Relaxed structures from a DFT study of interstitial O in HfO2 (Pca21)

They can include metastable forms and reference structures, such as a clean host or a free molecule. Learned potentials proposed many of the starting structures, and made any amorphous part.

A periodic cell (Hf48O97, charge -2), relaxed in r2SCAN:
145
Lattice="-5.2462 -10.0603 5.0588 -5.2462 5.0301 -10.1176 5.2462 -5.0301 -10.1176" pbc="T T T"
Hf -0.181 -1.175 -17.704
O -1.417 -4.822 -16.424
O -1.409 0.196 -16.435
O -0.696 -2.162 -15.864
Hf -2.482 -6.178 -15.172
Hf 0.17 -3.867 -15.179
Hf -2.471 -1.181 -15.175
O -3.799 -5.186 -13.888
O -1.196 -4.838 -13.912
O -3.835 -0.194 -13.925
O -1.215 0.196 -13.91
O -4.543 -7.913 -13.376
O -1.93 -7.189 -13.347
O 0.689 -2.872 -13.347
O -1.935 -2.153 -13.342
O -4.579 -2.863 -13.191
Hf -2.793 -8.897 -12.664
Hf -0.154 -6.221 -12.667
Hf -0.168 -1.164 -12.652
Hf -2.797 1.161 -12.656
Hf -5.368 -6.239 -12.618
Hf -2.775 -3.857 -12.634
Hf 2.454 -3.857 -12.641
O -4.031 -10.264 -11.389
O -1.423 -9.866 -11.383
O -4 -5.228 -11.371
O 1.216 -5.226 -11.393
O -1.378 -4.833 -11.402
O 3.826 -4.844 -11.377
O -4.001 -0.205 -11.384
O -1.394 0.211 -11.376
O -3.345 -7.887 -10.87
O -0.7 -7.192 -10.853
O -5.966 -7.18 -10.807
O -3.253 -2.904 -10.756
O 1.927 -2.865 -10.83
O -0.687 -2.143 -10.827
O -3.32 2.163 -10.821
O -5.741 -2.024 -10.486
Hf -2.455 -6.195 -10.155
Hf -2.44 -11.239 -10.119
Hf -5.087 -8.893 -10.136
Hf 0.169 -8.876 -10.114
Hf 2.794 -6.221 -10.107
Hf -5.041 -3.858 -10.07
Hf 0.181 -3.841 -10.143
Hf -2.445 -1.164 -10.107
Hf -5.063 1.182 -10.09
O -3.843 -10.257 -8.869
O -3.834 -5.227 -8.857
O 1.413 -5.192 -8.878
O -1.233 -4.8 -8.891
O -1.216 -9.866 -8.848
O -6.467 -4.843 -8.843
O 4.031 -4.836 -8.844
O -3.833 -0.186 -8.845
O -6.488 0.221 -8.819
O -1.203 0.213 -8.845
O -4.567 -7.89 -8.37
O 0.733 -7.864 -8.359
O -1.923 -7.199 -8.389
O -1.936 -12.228 -8.312
O -7.191 -7.191 -8.289
O 0.695 -2.846 -8.308
O -1.921 -2.129 -8.27
O 3.299 -7.186 -8.248
O -4.548 -2.898 -8.199
O -7.2 -2.139 -8.196
O -4.542 2.161 -8.247
Hf -0.157 -6.17 -7.68
Hf -2.801 -8.878 -7.621
Hf 2.409 -8.906 -7.555
Hf -5.415 -6.222 -7.579
Hf -8.063 -3.853 -7.594
Hf 2.447 -3.862 -7.573
Hf -2.784 -3.842 -7.594
Hf -5.44 -1.175 -7.594
Hf -0.134 -1.142 -7.583
Hf -2.783 1.169 -7.573
Hf -0.174 -11.218 -7.549
O -4.037 -5.198 -6.356
O -4.037 -10.252 -6.333
O 1.174 -10.234 -6.298
O -1.464 -9.852 -6.3
O -9.272 -5.228 -6.317
O 1.209 -5.219 -6.342
O -6.662 -4.828 -6.325
O -1.39 -4.809 -6.347
O -4.029 -0.201 -6.323
O -1.401 0.189 -6.309
O -3.45 -7.812 -5.964
O -0.675 -7.18 -6.027
O -0.721 -12.246 -5.77
O -5.964 -7.187 -5.752
O -0.673 -2.158 -5.752
O 1.877 -7.892 -5.699
O -8.564 -2.873 -5.738
O -3.295 -2.879 -5.743
O 1.917 -2.862 -5.738
O -5.93 -2.138 -5.73
O -3.306 2.153 -5.748
Hf -2.42 -6.244 -5.155
Hf 0.159 -13.926 -5.073
Hf -5.049 -8.891 -5.061
Hf -7.702 -6.198 -5.065
Hf -5.068 -3.853 -5.078
Hf -2.451 -11.228 -5.01
Hf 0.168 -3.881 -5.044
Hf -2.44 -1.193 -5.048
Hf 0.005 -8.767 -4.934
O -1.724 -7.797 -4.021
O -3.815 -10.201 -3.798
O -1.108 -10.1 -3.799
O -3.836 -5.27 -3.839
O -9.09 -5.239 -3.793
O -1.226 -4.959 -3.804
O -6.464 -4.825 -3.801
O -3.83 -0.203 -3.795
O -1.234 0.158 -3.764
O -1.933 -12.269 -3.194
O -4.517 -7.865 -3.222
O -7.167 -7.188 -3.224
O -4.535 -2.894 -3.244
O 0.67 -2.909 -3.202
O -1.912 -2.224 -3.232
Hf -5.412 -6.178 -2.54
Hf -2.786 -3.94 -2.532
Hf -0.174 -1.201 -2.503
Hf -2.737 -8.694 -2.443
Hf -0.243 -6.211 -2.391
O -2.213 -6.737 -2.039
O -4.007 -10.235 -1.267
O -1.351 -9.782 -1.259
O -4.076 -5.172 -1.257
O -1.308 -4.633 -1.209
O -5.917 -7.196 -0.71
O -3.317 -2.852 -0.733
O -0.654 -2.095 -0.619
O -3.304 -8.039 -0.37
Hf -2.457 -11.193 -0.014
Hf -2.417 -6.218 -0.019
Hf -5.096 -8.903 0.053
O -3.872 -10.311 1.289
O -3.857 -5.238 1.267
O -4.62 -7.943 1.934
